Relaxed structures: Pnma Ni3B(011) on I-42m Cu2HgGeS4(110)

2 cells of Ni3B(011) on 2 of Cu2HgGeS4(110), with [01-1] along [1-10]; the film is strained by +1.6% and −1.0% in the plane and −0.3% along its normal. The learned potential PET-MAD placed the film on the substrate, for up to three pairs of terminations. DFT then relaxed up to 6 Å on each side of the interface, with the rest of the substrate held and the rest of the film rigid, and the same atoms of each slab alone.

The interface (32 B, 24 Cu, 12 Ge, 12 Hg, 96 Ni and 48 S atoms), relaxed in r2SCAN+rVV10:
224
Lattice="4.6348 6.2309 0 -8.3767 6.2309 0 0 0 50.4" pbc="T T F"
S -0.852 0.709 6.661
S -2.723 6.94 6.661
Cu -4.664 6.711 7.448
Cu 1.842 6.712 7.448
S -1.59 4.013 8.541
Ge -1.927 6.239 8.54
Ge 4.579 6.239 8.54
S -3.461 10.244 8.541
S -6.252 6.873 8.837
S 0.254 6.873 8.837
Hg -3.766 3.097 9.059
Hg -5.637 9.328 9.059
S -1.092 0.829 10.407
S -2.963 7.06 10.407
Cu -1.001 3.138 10.57
Cu -2.872 9.368 10.57
Cu -5.051 6.194 10.69
Cu 1.454 6.194 10.69
S 1.155 3.945 10.833
S -0.716 10.176 10.833
Hg 0 0 12.574
Ge -4.188 3.115 12.574
Ge 2.317 3.115 12.574
S -2.01 3.673 12.574
Hg -1.871 6.231 12.574
S -5.967 7.1 12.574
S 0.539 7.1 12.574
S -3.881 9.904 12.574
S -5.324 3.96 14.322
S 1.182 3.96 14.322
Cu -0.936 3.115 14.516
Cu -5.124 6.231 14.516
Cu 1.382 6.231 14.516
Cu -2.806 9.346 14.516
S -1.135 0.844 14.71
S -3.006 7.075 14.71
Ge 0 0 16.457
Hg -4.188 3.115 16.457
Hg 2.317 3.115 16.457
S -1.779 3.984 16.457
Ge -1.871 6.231 16.457
S -6.199 6.789 16.457
S 0.307 6.789 16.457
S -3.65 10.215 16.457
S -1.135 0.844 18.204
S -3.006 7.075 18.204
Cu -0.936 3.115 18.398
Cu -5.124 6.231 18.398
Cu 1.382 6.231 18.398
Cu -2.806 9.346 18.398
S -5.323 3.96 18.592
S 1.182 3.96 18.592
Hg 0 0 20.34
Ge -4.188 3.115 20.34
Ge 2.317 3.115 20.34
S -2.01 3.673 20.34
Hg -1.871 6.231 20.34
S -5.967 7.1 20.34
S 0.539 7.1 20.34
S -3.881 9.904 20.34
S -5.323 3.96 22.087
S 1.182 3.96 22.087
Cu -0.936 3.115 22.281
Cu -5.124 6.231 22.281
Cu 1.382 6.231 22.281
Cu -2.806 9.346 22.281
S -1.135 0.844 22.475
S -3.006 7.075 22.475
Ge 0 0 24.223
Hg -4.188 3.115 24.223
Hg 2.317 3.115 24.223
S -1.779 3.984 24.223
Ge -1.871 6.231 24.223
S -6.199 6.789 24.223
S 0.307 6.789 24.223
S -3.65 10.215 24.223
Cu 1.53 5.955 25.996
S 3.559 6.993 26.028
S -3.049 7.123 25.972
Cu -0.941 3.063 26.191
S -5.386 4.085 26.159
Cu -2.837 9.391 26.174
Cu -5.197 6.348 26.282
S 1.213 3.763 26.464
S 0.317 7.045 27.559
Ge 0.555 9.209 27.594
S -2.085 3.765 28.059
S -4.033 10.087 28.08
S -6.06 6.981 28.306
Ge -6.093 9.258 28.4
Hg -2.725 6.501 28.473
Hg -0.43 0.606 28.715
S -0.887 9.652 29.222
S 0.215 4.67 29.486
Cu 1.307 6.631 29.497
Cu -2.984 8.935 29.704
Ni -1.371 3.505 30.252
Ni -5.226 6.681 30.409
Ni -4.688 11.056 30.361
Ni 1.592 3.573 30.613
Ni -0.584 8.1 30.669
Ni -2.677 6.77 30.92
Ni 3.05 7.389 30.903
Ni -5.849 4.403 30.996
B -2.386 4.886 31.293
Ni -0.416 5.66 31.347
B -6.502 7.958 31.288
B -3.14 10.356 31.338
B 1.154 7.246 31.437
Ni -7.546 6.178 31.467
Ni -4.667 8.823 31.489
Ni -3.325 3.015 31.606
Ni 0.131 2.183 32.131
Ni 1.93 5.541 32.124
Ni -4.072 5.249 32.225
Ni -2.355 8.775 32.236
B 3.769 6.44 32.506
B -3.833 7.25 32.509
B 0.409 4.125 32.555
B -0.468 9.518 32.56
Ni -1.561 3.999 32.851
Ni -5.791 7.094 32.886
Ni -0.008 7.578 32.944
Ni -4.192 10.757 32.898
Ni 2.083 3.294 33.192
Ni -2.116 6.415 33.238
Ni 2.498 7.814 33.235
Ni -6.34 4.729 33.284
Ni 0.333 0.547 34.083
Ni -3.847 3.654 34.105
Ni 0.332 5.372 34.101
Ni -3.878 8.491 34.118
Ni -0.112 2.953 34.441
Ni 2.76 5.648 34.446
Ni -4.307 6.077 34.466
Ni -1.417 8.76 34.459
B -2.101 2.893 34.788
B -6.3 6.021 34.811
B -0.902 6.83 34.804
B -5.103 9.947 34.786
Ni -1.935 4.875 35.132
Ni -6.131 8 35.135
Ni 0.954 7.573 35.156
Ni -3.252 10.689 35.15
Ni -1.343 1.321 35.792
Ni 1.559 4.006 35.793
Ni -5.531 4.437 35.792
Ni -2.63 7.121 35.793
B 0.516 2.053 36.137
B -3.672 5.169 36.137
B 1.723 5.999 36.142
B -2.465 9.114 36.142
Ni -3.16 3.257 36.497
Ni -0.255 5.935 36.498
Ni -7.348 6.372 36.497
Ni -4.444 9.051 36.498
Ni -0.692 3.508 36.832
Ni 3.469 5.263 36.833
Ni -4.88 6.624 36.832
Ni -0.719 8.378 36.833
Ni 1.745 2.41 37.699
Ni -2.443 5.525 37.699
Ni 1.717 7.28 37.701
Ni -2.471 10.395 37.701
Ni -0.451 1.302 38.036
Ni -4.639 4.418 38.036
Ni 1.281 4.853 38.035
Ni -2.908 7.969 38.035
B -0.698 4.792 38.393
B -4.886 7.907 38.393
B 0.508 8.734 38.395
B -3.68 11.849 38.395
Ni -2.269 3.238 38.741
Ni -6.457 6.353 38.741
Ni -0.534 6.785 38.74
Ni -4.723 9.9 38.74
Ni 0.063 3.225 39.375
Ni 2.975 5.899 39.376
Ni -4.125 6.341 39.375
Ni -1.213 9.015 39.376
B -1.503 1.656 39.731
B 1.921 3.948 39.731
B -5.691 4.771 39.731
B -2.268 7.064 39.731
Ni -1.732 5.146 40.1
Ni 1.141 7.848 40.101
Ni -5.921 8.261 40.1
Ni -3.048 10.963 40.101
Ni 0.262 0.947 40.427
Ni -3.927 4.062 40.427
Ni 0.735 5.434 40.426
Ni -3.453 8.549 40.426
Ni -1.539 2.936 41.265
Ni 3.158 4.282 41.265
Ni -5.727 6.052 41.265
Ni -1.031 7.397 41.265
Ni 0.931 3.192 41.572
Ni -3.257 6.307 41.572
Ni 2.691 6.722 41.572
Ni -1.497 9.837 41.572
B -2.732 4.406 42.079
B 0.72 6.676 42.079
B -6.921 7.522 42.079
B -3.468 9.792 42.079
Ni -0.766 5.106 42.314
Ni -4.954 8.221 42.314
Ni 0.826 8.762 42.316
Ni -3.363 11.878 42.316
Ni -0.349 1.58 43.065
Ni -4.537 4.696 43.065
Ni 1.516 5.032 43.065
Ni -2.672 8.147 43.065
B -0.014 3.59 43.316
B 3.345 5.931 43.315
B -4.202 6.706 43.316
B -0.844 9.046 43.315
Ni -1.952 3.415 43.631
Ni -6.141 6.53 43.631
Ni -0.454 7.139 43.631
Ni -4.642 10.255 43.631
Ni 1.673 2.683 43.753
Ni -2.515 5.799 43.753
Ni 1.992 7.287 43.754
Ni -2.197 10.402 43.754

The strained slab of Pnma Ni3B(011) alone (32 B and 96 Ni atoms), relaxed in r2SCAN+rVV10:
128
Lattice="4.6348 6.2309 0 -8.3767 6.2309 0 0 0 26.88" pbc="T T F"
Ni -0.95 3.527 6.937
Ni 3.548 5.02 6.938
Ni -5.138 6.642 6.938
Ni -0.64 8.135 6.938
Ni 1.507 3.691 7.067
Ni -2.681 6.807 7.067
Ni 2.999 7.42 7.067
Ni -1.189 10.536 7.067
B -2.299 4.897 7.385
B 1.061 7.237 7.384
B -6.488 8.013 7.385
B -3.127 10.352 7.385
Ni -3.241 3.015 7.638
Ni -0.471 5.794 7.636
Ni -7.429 6.131 7.638
Ni -4.659 8.909 7.637
Ni 0.215 2.061 8.385
Ni -3.973 5.176 8.386
Ni 1.809 5.715 8.386
Ni -2.379 8.83 8.386
B 0.323 4.14 8.606
B 3.77 6.415 8.607
B -3.865 7.255 8.607
B -0.418 9.53 8.607
Ni -1.646 4.091 9.129
Ni -5.835 7.207 9.129
Ni 0.102 7.63 9.129
Ni -4.086 10.745 9.129
Ni -2.072 1.648 9.436
Ni 2.073 3.405 9.435
Ni -6.26 4.764 9.436
Ni -2.115 6.52 9.435
Ni 0.324 0.511 10.271
Ni -3.864 3.627 10.271
Ni 0.295 5.371 10.271
Ni -3.893 8.487 10.271
Ni -0.11 2.958 10.607
Ni 2.762 5.659 10.607
Ni -4.299 6.073 10.606
Ni -1.426 8.774 10.607
B -2.098 2.921 10.984
B -6.287 6.037 10.984
B -0.888 6.86 10.984
B -5.076 9.975 10.984
Ni -1.948 4.91 11.328
Ni 0.973 7.576 11.329
Ni -6.136 8.025 11.329
Ni -3.216 10.691 11.329
Ni -1.335 1.336 11.966
Ni 1.566 4.021 11.968
Ni -5.524 4.452 11.966
Ni -2.623 7.137 11.968
B 0.523 2.068 12.312
B -3.665 5.184 12.312
B 1.73 6.014 12.316
B -2.458 9.129 12.316
Ni -3.152 3.272 12.672
Ni -0.248 5.951 12.672
Ni -7.341 6.387 12.672
Ni -4.436 9.066 12.672
Ni -0.685 3.524 13.007
Ni 3.476 5.278 13.008
Ni -4.873 6.639 13.007
Ni -0.712 8.394 13.008
Ni 1.752 2.425 13.874
Ni -2.436 5.54 13.874
Ni 1.724 7.295 13.876
Ni -2.464 10.41 13.876
Ni -0.444 1.317 14.211
Ni -4.632 4.433 14.211
Ni 1.288 4.869 14.21
Ni -2.9 7.984 14.21
B -0.691 4.807 14.568
B -4.879 7.923 14.568
B 0.515 8.749 14.569
B -3.673 11.864 14.569
Ni -2.261 3.253 14.915
Ni -6.45 6.368 14.915
Ni -0.527 6.8 14.915
Ni -4.715 9.916 14.915
Ni 0.07 3.24 15.55
Ni -4.118 6.356 15.55
Ni 2.982 5.915 15.55
Ni -1.206 9.03 15.55
B -1.495 1.671 15.906
B 1.928 3.964 15.906
B -5.684 4.786 15.906
B -2.26 7.079 15.906
Ni -1.725 5.161 16.274
Ni 1.148 7.863 16.276
Ni -5.914 8.277 16.274
Ni -3.041 10.978 16.276
Ni 0.269 0.962 16.601
Ni -3.919 4.078 16.601
Ni 0.742 5.449 16.6
Ni -3.446 8.565 16.6
Ni -1.532 2.951 17.439
Ni 3.165 4.297 17.44
Ni -5.72 6.067 17.439
Ni -1.023 7.413 17.44
Ni 0.938 3.207 17.747
Ni -3.25 6.322 17.747
Ni 2.699 6.737 17.747
Ni -1.49 9.853 17.747
B -2.725 4.421 18.253
B 0.728 6.692 18.253
B -6.913 7.537 18.253
B -3.461 9.807 18.253
Ni -0.759 5.121 18.489
Ni -4.947 8.237 18.489
Ni 0.833 8.777 18.491
Ni -3.355 11.893 18.491
Ni -0.342 1.595 19.24
Ni -4.53 4.711 19.24
Ni 1.524 5.047 19.239
Ni -2.664 8.162 19.239
B -0.007 3.606 19.491
B 3.352 5.946 19.49
B -4.195 6.721 19.491
B -0.836 9.061 19.49
Ni -1.945 3.43 19.806
Ni -6.133 6.545 19.806
Ni -0.447 7.154 19.806
Ni -4.635 10.27 19.806
Ni 1.681 2.698 19.928
Ni -2.508 5.814 19.928
Ni 1.999 7.302 19.928
Ni -2.19 10.418 19.928

The interface (32 B, 24 Cu, 12 Ge, 12 Hg, 96 Ni and 48 S atoms), relaxed in r2SCAN+rVV10:
224
Lattice="4.6348 6.2309 0 -8.3767 6.2309 0 0 0 51.2" pbc="T T F"
S -0.852 0.709 6.855
S -2.723 6.94 6.855
Cu -4.664 6.711 7.642
Cu 1.842 6.712 7.642
S -1.59 4.013 8.735
Ge -1.927 6.239 8.735
Ge 4.579 6.239 8.735
S -3.461 10.244 8.735
S -6.252 6.873 9.032
S 0.254 6.873 9.032
Hg -3.766 3.097 9.254
Hg -5.637 9.328 9.254
S -1.092 0.829 10.602
S -2.963 7.06 10.602
Cu -1.001 3.138 10.764
Cu -2.872 9.368 10.764
Cu -5.051 6.194 10.885
Cu 1.454 6.194 10.885
S 1.155 3.945 11.028
S -0.716 10.176 11.028
Hg 0 0 12.769
Ge -4.188 3.115 12.769
Ge 2.317 3.115 12.769
S -2.01 3.673 12.769
Hg -1.871 6.231 12.769
S -5.967 7.1 12.769
S 0.539 7.1 12.769
S -3.881 9.904 12.769
S -5.324 3.96 14.516
S 1.182 3.96 14.516
Cu -0.936 3.115 14.71
Cu -5.124 6.231 14.71
Cu 1.382 6.231 14.71
Cu -2.806 9.346 14.71
S -1.135 0.844 14.904
S -3.006 7.075 14.904
Ge 0 0 16.652
Hg -4.188 3.115 16.652
Hg 2.317 3.115 16.652
S -1.779 3.984 16.652
Ge -1.871 6.231 16.652
S -6.199 6.789 16.652
S 0.307 6.789 16.652
S -3.65 10.215 16.652
S -1.135 0.844 18.399
S -3.006 7.075 18.399
Cu -0.936 3.115 18.593
Cu -5.124 6.231 18.593
Cu 1.382 6.231 18.593
Cu -2.806 9.346 18.593
S -5.323 3.96 18.787
S 1.182 3.96 18.787
Hg 0 0 20.535
Ge -4.188 3.115 20.535
Ge 2.317 3.115 20.535
S -2.01 3.673 20.535
Hg -1.871 6.231 20.535
S -5.967 7.1 20.535
S 0.539 7.1 20.535
S -3.881 9.904 20.535
S -5.323 3.96 22.282
S 1.182 3.96 22.282
Cu -0.936 3.115 22.476
Cu -5.124 6.231 22.476
Cu 1.382 6.231 22.476
Cu -2.806 9.346 22.476
S -1.135 0.844 22.67
S -3.006 7.075 22.67
Ge 0 0 24.417
Hg -4.188 3.115 24.417
Hg 2.317 3.115 24.417
S -1.779 3.984 24.417
Ge -1.871 6.231 24.417
S -6.199 6.789 24.417
S 0.307 6.789 24.417
S -3.65 10.215 24.417
S 3.495 7.026 26.239
Cu -5.003 6.238 26.302
S -2.858 6.968 26.287
Cu -2.833 9.241 26.333
Cu -1.02 3.086 26.389
S 1.077 3.987 26.367
Cu 1.32 6.257 26.397
S -0.768 10.217 26.405
Ge 2.242 3.08 28.044
Ge -4.204 3.157 28.078
S -6.028 7.047 28.218
S -2.082 3.799 28.313
S -3.988 9.853 28.306
S 0.584 7.179 28.405
Hg -0.324 0.628 28.728
Hg -2.245 6.122 29.405
S 0.878 4.215 29.459
Cu -4.217 7.855 29.503
S -0.96 10.214 29.677
Cu 2.234 7.171 30.199
Ni -1.84 3.327 30.547
Ni -5.975 6.352 30.456
Ni -0.161 7.037 30.548
Ni -4.232 10.137 30.551
B 0.101 3.394 30.963
B -0.635 8.884 31.038
B 3.634 5.711 31.089
Ni -0.061 1.381 31.175
Ni -4.181 4.603 31.231
B -4.163 6.61 31.2
Ni -2.528 8.09 31.24
Ni 1.76 4.971 31.254
Ni -0.614 5.013 31.941
Ni -4.917 8.232 31.91
Ni 1.086 8.588 31.979
Ni -3.032 11.682 31.986
B 0.877 6.558 32.239
B -6.716 7.322 32.184
B -2.475 4.206 32.26
B -3.283 9.663 32.27
Ni 1.202 3.001 32.556
Ni -2.919 6.122 32.604
Ni 2.848 6.669 32.613
Ni -1.317 9.768 32.642
Ni -1.236 2.804 32.908
Ni -5.42 5.969 32.912
Ni -0.829 7.338 32.935
Ni -4.993 10.469 32.935
Ni 0.484 0.8 33.822
Ni -3.699 3.913 33.84
Ni 0.946 5.282 33.807
Ni -3.26 8.393 33.819
Ni -1.507 5.009 34.176
Ni 1.377 7.7 34.186
Ni -5.726 8.154 34.167
Ni -2.806 10.808 34.191
B -1.263 1.549 34.504
B 2.162 3.841 34.504
B -5.447 4.67 34.506
B -2.028 6.939 34.517
Ni 0.305 3.1 34.846
Ni 3.202 5.789 34.854
Ni -3.89 6.219 34.856
Ni -0.99 8.897 34.87
Ni -2.027 3.102 35.52
Ni -6.223 6.23 35.509
Ni -0.308 6.663 35.512
Ni -4.503 9.783 35.516
B -0.468 4.675 35.854
B -4.656 7.79 35.854
B 0.735 8.615 35.859
B -3.453 11.73 35.859
Ni -0.22 1.181 36.215
Ni -4.408 4.297 36.215
Ni 1.511 4.734 36.215
Ni -2.678 7.849 36.215
Ni -2.209 5.413 36.55
Ni -6.397 8.529 36.55
Ni 1.942 7.154 36.55
Ni -2.246 10.27 36.55
Ni -0.456 3.395 37.416
Ni 3.695 5.137 37.419
Ni -4.644 6.511 37.416
Ni -0.493 8.252 37.419
Ni -2.93 3.137 37.752
Ni -0.027 5.817 37.754
Ni -7.118 6.252 37.752
Ni -4.215 8.932 37.754
B 0.748 1.934 38.11
B -3.44 5.05 38.11
B 1.955 5.877 38.112
B -2.234 8.992 38.112
Ni -1.113 1.204 38.457
Ni 1.785 3.886 38.458
Ni -5.302 4.32 38.457
Ni -2.403 7.001 38.458
Ni -1.713 4.768 39.109
Ni 1.185 7.448 39.11
Ni -5.901 7.883 39.109
Ni -3.003 10.563 39.11
B -1.879 2.784 39.449
B -6.067 5.899 39.449
B -0.668 6.721 39.45
B -4.856 9.837 39.45
Ni 0.104 2.83 39.816
Ni 2.996 5.52 39.816
Ni -4.084 5.945 39.816
Ni -1.193 8.635 39.816
Ni -3.635 3.496 40.144
Ni 0.52 5.244 40.146
Ni -7.823 6.611 40.144
Ni -3.668 8.359 40.146
Ni -1.849 1.508 40.985
Ni 2.29 3.268 40.986
Ni -6.037 4.623 40.985
Ni -1.898 6.384 40.986
Ni -1.44 3.947 41.324
Ni -5.629 7.063 41.324
Ni 0.319 7.477 41.325
Ni -3.869 10.592 41.325
B 0.532 3.992 41.774
B 3.986 6.264 41.774
B -3.656 7.108 41.774
B -0.203 9.38 41.774
Ni 0.42 1.93 42.005
Ni -3.768 5.045 42.005
Ni 2.043 5.561 42.007
Ni -2.146 8.677 42.007
Ni -3.052 2.838 42.795
Ni -0.278 5.614 42.797
Ni -7.241 5.953 42.795
Ni -4.467 8.73 42.797
B -2.064 4.729 43.089
B 1.249 7.104 43.087
B -6.253 7.845 43.089
B -2.939 10.22 43.087
Ni 1.683 3.559 43.381
Ni -2.505 6.674 43.381
Ni 3.238 7.243 43.38
Ni -0.951 10.358 43.38
Ni -0.724 3.35 43.563
Ni -4.912 6.465 43.563
Ni -0.456 7.992 43.565
Ni -4.644 11.107 43.565
Ni 0.714 1.536 44.381
Ni -3.474 4.651 44.381
Ni 1.581 5.731 44.382
Ni -2.607 8.847 44.382

The strained slab of Pnma Ni3B(011) alone (32 B and 96 Ni atoms), relaxed in r2SCAN+rVV10:
128
Lattice="4.6348 6.2309 0 -8.3767 6.2309 0 0 0 26.88" pbc="T T F"
Ni -1.817 3.302 6.563
Ni -6.007 6.418 6.563
Ni -0.194 6.934 6.563
Ni -4.382 10.049 6.563
B 0.025 3.42 7.063
B 3.578 5.615 7.063
B -4.165 6.534 7.064
B -0.61 8.732 7.064
Ni -0.041 1.41 7.168
Ni -4.23 4.524 7.169
Ni 1.671 4.975 7.169
Ni -2.516 8.091 7.169
Ni -0.664 5.037 7.863
Ni -4.853 8.152 7.863
Ni 1.137 8.536 7.862
Ni -3.052 11.652 7.863
B -2.528 4.201 8.178
B 0.872 6.511 8.178
B -6.716 7.316 8.178
B -3.317 9.626 8.177
Ni 1.264 3.023 8.465
Ni -2.924 6.139 8.464
Ni 2.842 6.689 8.465
Ni -1.347 9.804 8.466
Ni -1.233 2.803 8.879
Ni -5.421 5.918 8.878
Ni -0.84 7.35 8.879
Ni -5.028 10.465 8.879
Ni 0.46 0.761 9.758
Ni -3.728 3.876 9.758
Ni 0.906 5.268 9.759
Ni -3.283 8.384 9.759
Ni -1.559 5.01 10.094
Ni 1.368 7.673 10.095
Ni -5.747 8.125 10.094
Ni -2.82 10.789 10.095
B -1.28 1.526 10.435
B 2.139 3.82 10.435
B -5.469 4.642 10.435
B -2.049 6.936 10.434
Ni 0.293 3.078 10.768
Ni 3.174 5.775 10.768
Ni -3.895 6.193 10.768
Ni -1.015 8.89 10.769
Ni -2.047 3.087 11.438
Ni -6.236 6.202 11.439
Ni -0.332 6.652 11.436
Ni -4.521 9.767 11.436
B -0.486 4.654 11.775
B -4.675 7.77 11.775
B 0.717 8.595 11.779
B -3.471 11.71 11.779
Ni -0.238 1.161 12.135
Ni -4.426 4.277 12.135
Ni 1.492 4.713 12.135
Ni -2.696 7.829 12.135
Ni -2.227 5.393 12.47
Ni 1.924 7.134 12.471
Ni -6.416 8.509 12.47
Ni -2.265 10.249 12.471
Ni -0.474 3.375 13.337
Ni 3.677 5.117 13.339
Ni -4.662 6.49 13.337
Ni -0.512 8.232 13.339
Ni -2.948 3.117 13.673
Ni -0.045 5.797 13.674
Ni -7.136 6.232 13.673
Ni -4.233 8.912 13.674
B 0.73 1.914 14.031
B -3.458 5.029 14.031
B 1.936 5.856 14.032
B -2.252 8.972 14.032
Ni -1.132 1.184 14.377
Ni 1.767 3.865 14.378
Ni -5.32 4.3 14.377
Ni -2.421 6.981 14.378
Ni -1.731 4.748 15.029
Ni 1.167 7.428 15.031
Ni -5.92 7.863 15.029
Ni -3.022 10.543 15.031
B -1.897 2.763 15.369
B -6.086 5.879 15.369
B -0.687 6.701 15.371
B -4.875 9.816 15.371
Ni 0.086 2.81 15.736
Ni 2.977 5.499 15.737
Ni -4.102 5.925 15.736
Ni -1.211 8.615 15.737
Ni -3.653 3.476 16.065
Ni 0.502 5.224 16.066
Ni -7.841 6.591 16.065
Ni -3.686 8.339 16.066
Ni -1.867 1.487 16.906
Ni 2.272 3.248 16.907
Ni -6.055 4.603 16.906
Ni -1.916 6.364 16.907
Ni -1.459 3.927 17.245
Ni -5.647 7.043 17.245
Ni 0.301 7.457 17.245
Ni -3.888 10.572 17.245
B 0.514 3.972 17.695
B 3.967 6.244 17.695
B -3.675 7.087 17.695
B -0.221 9.359 17.695
Ni 0.401 1.91 17.926
Ni -3.787 5.025 17.926
Ni 2.024 5.541 17.928
Ni -2.164 8.657 17.928
Ni -3.071 2.818 18.715
Ni -0.297 5.594 18.717
Ni -7.259 5.933 18.715
Ni -4.485 8.71 18.717
B -2.083 4.709 19.009
B 1.231 7.084 19.008
B -6.271 7.824 19.009
B -2.957 10.2 19.008
Ni 1.665 3.539 19.302
Ni -2.524 6.654 19.302
Ni 3.219 7.222 19.301
Ni -0.969 10.338 19.301
Ni -0.742 3.33 19.483
Ni -4.931 6.445 19.483
Ni -0.474 7.971 19.485
Ni -4.662 11.087 19.485
Ni 0.696 1.516 20.302
Ni -3.493 4.631 20.302
Ni 1.562 5.711 20.302
Ni -2.626 8.827 20.302

The interface (32 B, 24 Cu, 12 Ge, 12 Hg, 96 Ni and 48 S atoms), relaxed in r2SCAN+rVV10:
224
Lattice="4.6348 6.2309 0 -8.3767 6.2309 0 0 0 51.2" pbc="T T F"
S -0.852 0.709 6.52
S -2.723 6.94 6.52
Cu -4.664 6.711 7.307
Cu 1.842 6.712 7.307
S -1.59 4.013 8.4
Ge -1.927 6.239 8.4
Ge 4.579 6.239 8.4
S -3.461 10.244 8.4
S -6.252 6.873 8.697
S 0.254 6.873 8.697
Hg -3.766 3.097 8.919
Hg -5.637 9.328 8.919
S -1.092 0.829 10.267
S -2.963 7.06 10.267
Cu -1.001 3.138 10.429
Cu -2.872 9.368 10.429
Cu -5.051 6.194 10.549
Cu 1.454 6.194 10.549
S 1.155 3.945 10.693
S -0.716 10.176 10.693
Hg 0 0 12.434
Ge -4.188 3.115 12.434
Ge 2.317 3.115 12.434
S -2.01 3.673 12.434
Hg -1.871 6.231 12.434
S -5.967 7.1 12.434
S 0.539 7.1 12.434
S -3.881 9.904 12.434
S -5.324 3.96 14.181
S 1.182 3.96 14.181
Cu -0.936 3.115 14.375
Cu -5.124 6.231 14.375
Cu 1.382 6.231 14.375
Cu -2.806 9.346 14.375
S -1.135 0.844 14.569
S -3.006 7.075 14.569
Ge 0 0 16.317
Hg -4.188 3.115 16.317
Hg 2.317 3.115 16.317
S -1.779 3.984 16.317
Ge -1.871 6.231 16.317
S -6.199 6.789 16.317
S 0.307 6.789 16.317
S -3.65 10.215 16.317
S -1.135 0.844 18.064
S -3.006 7.075 18.064
Cu -0.936 3.115 18.258
Cu -5.124 6.231 18.258
Cu 1.382 6.231 18.258
Cu -2.806 9.346 18.258
S -5.323 3.96 18.452
S 1.182 3.96 18.452
Hg 0 0 20.199
Ge -4.188 3.115 20.199
Ge 2.317 3.115 20.199
S -2.01 3.673 20.199
Hg -1.871 6.231 20.199
S -5.967 7.1 20.199
S 0.539 7.1 20.199
S -3.881 9.904 20.199
S -5.323 3.96 21.947
S 1.182 3.96 21.947
Cu -0.936 3.115 22.141
Cu -5.124 6.231 22.141
Cu 1.382 6.231 22.141
Cu -2.806 9.346 22.141
S -1.135 0.844 22.335
S -3.006 7.075 22.335
Ge 0 0 24.082
Hg -4.188 3.115 24.082
Hg 2.317 3.115 24.082
S -1.779 3.984 24.082
Ge -1.871 6.231 24.082
S -6.199 6.789 24.082
S 0.307 6.789 24.082
S -3.65 10.215 24.082
S -2.923 6.945 25.938
S -1.02 0.761 25.974
S -5.398 4.022 26.045
Cu 1.498 6.207 25.953
Cu -5.13 6.302 26.045
Cu -2.803 9.19 25.976
Cu -1.109 3.044 26.1
S 0.988 3.969 26.071
S -4.093 10.119 27.628
Ge 2.193 3.09 27.692
Ge 0.349 9.274 27.713
S 0.422 7.065 27.763
S -5.919 7.14 28.007
S -2.165 3.701 28.07
Cu -3.797 8.018 28.572
Hg -0.293 0.413 28.872
Hg -2.058 6.202 28.9
S -1.3 9.96 29.156
S 1.17 3.941 29.538
Ni -3.46 10.294 29.742
Ni 0.939 7.104 29.882
Cu -2.143 3.79 30.462
Ni 2.607 5.265 30.514
Ni -1.765 8.3 30.497
Ni -1.516 1.404 30.915
Ni -0.036 5.109 30.935
Ni -4.231 8.195 30.929
Ni -5.692 4.579 31.007
B -0.417 7.029 31.314
B -4.61 10.079 31.349
B -3.836 4.755 31.442
Ni 1.805 3.092 31.476
Ni -2.32 6.162 31.536
Ni 0.573 8.937 31.53
Ni -3.518 12.088 31.514
B 0.281 1.609 31.562
Ni 1.335 6.702 32.249
Ni -0.498 3.212 32.3
Ni -4.636 6.308 32.307
Ni -2.871 9.826 32.253
B -2.328 2.331 32.532
B -3.089 7.797 32.521
B 1.097 4.707 32.618
B -6.492 5.483 32.621
Ni -2.727 4.256 32.945
Ni 3.081 4.807 32.935
Ni -6.867 7.404 32.939
Ni -1.129 7.911 32.938
Ni -1.022 0.969 33.297
Ni -5.221 4.078 33.329
Ni -0.62 5.503 33.293
Ni -4.805 8.627 33.273
Ni 1.15 3.428 34.154
Ni -3.033 6.559 34.153
Ni 1.137 8.278 34.162
Ni -3.056 11.392 34.175
Ni -1.316 3.166 34.539
Ni 1.588 5.847 34.502
Ni -5.501 6.28 34.533
Ni -2.607 8.971 34.499
B -1.819 5.096 34.853
B 3.576 5.915 34.852
B -5.996 8.212 34.852
B -0.617 9.016 34.857
Ni 0.524 1.241 35.197
Ni -3.665 4.356 35.2
Ni -0.78 7.04 35.203
Ni -4.967 10.157 35.193
Ni -0.09 4.801 35.855
Ni 2.811 7.486 35.853
Ni -4.279 7.916 35.855
Ni -1.377 10.601 35.853
B -0.255 2.808 36.203
B -4.443 5.924 36.203
B 0.952 6.753 36.198
B -3.236 9.869 36.198
Ni 1.724 2.871 36.559
Ni -2.465 5.987 36.559
Ni 0.44 8.665 36.559
Ni -3.748 11.781 36.559
Ni -2.001 3.544 36.895
Ni 2.161 5.298 36.894
Ni -6.189 6.659 36.895
Ni -2.028 8.414 36.894
Ni -0.249 1.527 37.763
Ni -4.437 4.643 37.763
Ni -0.276 6.397 37.76
Ni -4.465 9.513 37.76
Ni 0.188 3.953 38.097
Ni -4.001 7.069 38.097
Ni 1.919 7.505 38.098
Ni -2.269 10.62 38.098
B -3.228 3.189 38.456
B 2.166 4.015 38.455
B -7.416 6.304 38.456
B -2.022 7.13 38.455
Ni -2.186 5.137 38.801
Ni 3.737 5.569 38.802
Ni -6.374 8.253 38.801
Ni -0.451 8.685 38.802
Ni -1.494 2.898 39.441
Ni -5.682 6.014 39.441
Ni 1.394 5.585 39.451
Ni -2.794 8.7 39.451
B -0.454 4.848 39.796
B 2.964 7.133 39.81
B -4.642 7.963 39.796
B -1.224 10.249 39.81
Ni -0.971 6.773 40.133
Ni -5.159 9.888 40.133
Ni 0.315 0.977 40.164
Ni -3.873 4.092 40.164
Ni 0.761 3.395 40.506
Ni -3.428 6.511 40.506
Ni 1.214 7.88 40.452
Ni -2.975 10.995 40.452
Ni -1.671 4.481 41.332
Ni -5.86 7.596 41.332
Ni 2.937 5.847 41.365
Ni -1.252 8.963 41.365
Ni -1.245 2.052 41.663
Ni -5.433 5.167 41.663
Ni 0.456 5.662 41.712
Ni -3.732 8.778 41.712
B 0.751 2.106 42.089
B -3.438 5.221 42.089
B 0.044 7.568 42.06
B -4.144 10.683 42.06
Ni -3.533 3.148 42.344
Ni -7.722 6.264 42.344
Ni 2.406 3.585 42.394
Ni -1.782 6.7 42.394
Ni 0.065 3.741 43.052
Ni -4.123 6.856 43.052
B 1.631 5.17 43.167
Ni 1.722 7.146 43.193
B -2.558 8.286 43.167
Ni -2.467 10.262 43.193
B -1.792 2.921 43.389
B -5.981 6.036 43.389
Ni -2.322 4.812 43.684
Ni 3.506 5.353 43.698
Ni -6.51 7.928 43.684
Ni -0.683 8.468 43.698
Ni -0.541 1.475 43.879
Ni -4.729 4.591 43.879
Ni -3.18 2.809 44.713
Ni -7.368 5.925 44.713
